Relaxed crystal structures

Cu2MgV2O8 (P-1), relaxed in r2SCAN+U:
{"group": "P-1", "cell": {"a": 5.136, "b": 5.488, "c": 6.422, "alpha": 68.66, "beta": 84.95, "gamma": 67.8}, "sites": [["Mg", "1a", 0, 0, 0], ["Cu", "2i", 0.2663, 0.1872, 0.3345], ["V", "2i", 0.3624, 0.3483, 0.7809], ["O", "2i", 0.1352, 0.6732, 0.6417], ["O", "2i", 0.2225, 0.2113, 0.0341], ["O", "2i", 0.3206, 0.641, 0.1797], ["O", "2i", 0.3668, 0.1252, 0.6365]]}
